Relaxed surfaces of SmNi2B2 (C2/c)

Miller indices refer to the conventional cell with roughly a = 8.5 Å, b = 5.4 Å, c = 6.8 Å, beta = 127.0°. A slab's termination, or an adsorbate's site, needn't be the most stable one. Unless it was free, the lattice is the bulk crystal's, which may come from another functional.

A (11-1) slab (8 B, 8 Ni and 4 Sm atoms), relaxed in RPBE:
20
Lattice="5.0764 0 0 -1.3695 5.9951 0 0 0 22.8103" pbc="T T F"
Sm 3.925 1.292 7.819
Ni 2.506 3.787 8.144
B 1.342 2.255 8.607
Ni 0.165 3.886 9.113
Ni 1.456 0.362 9.226
B 3.573 5.08 9.189
B 1.787 5.232 9.367
B 0.345 1.978 10.037
Ni 4.299 0.337 10.665
Sm 2.835 2.962 10.895
Sm 0.343 5.369 11.915
Ni 0.249 2 12.145
B 4.203 0.359 12.774
B 1.392 3.099 13.443
Ni 3.091 1.975 13.584
B -0.394 3.252 13.622
Ni 3.013 4.446 13.697
B 3.205 0.081 14.203
Ni 0.672 4.545 14.666
Sm 0.623 1.044 14.991

A (11-1) slab with N added as an adsorbate (8 B, 1 N, 8 Ni and 4 Sm atoms), relaxed in RPBE with the first 10 atoms held:
21
Lattice="5.0764 0 0 -1.3695 5.9951 0 0 0 22.8103" pbc="T T F"
Sm 3.925 1.292 6.569
Ni 2.506 3.787 6.894
B 1.342 2.255 7.357
Ni 0.165 3.886 7.863
B 3.573 5.08 7.939
Ni 1.456 0.362 7.976
B 1.787 5.232 8.117
B 0.345 1.978 8.787
Ni 4.299 0.337 9.415
Sm 2.835 2.962 9.645
Sm 0.336 5.39 10.68
Ni 0.249 2.012 10.899
B 4.198 0.375 11.548
Ni 3.061 2.024 12.222
B 1.357 3.143 12.158
B -0.42 3.303 12.334
Ni 2.983 4.465 12.354
B 3.228 0.126 12.979
Ni 0.686 4.443 13.521
Sm 0.557 1.167 13.878
N 2.623 0.168 14.249
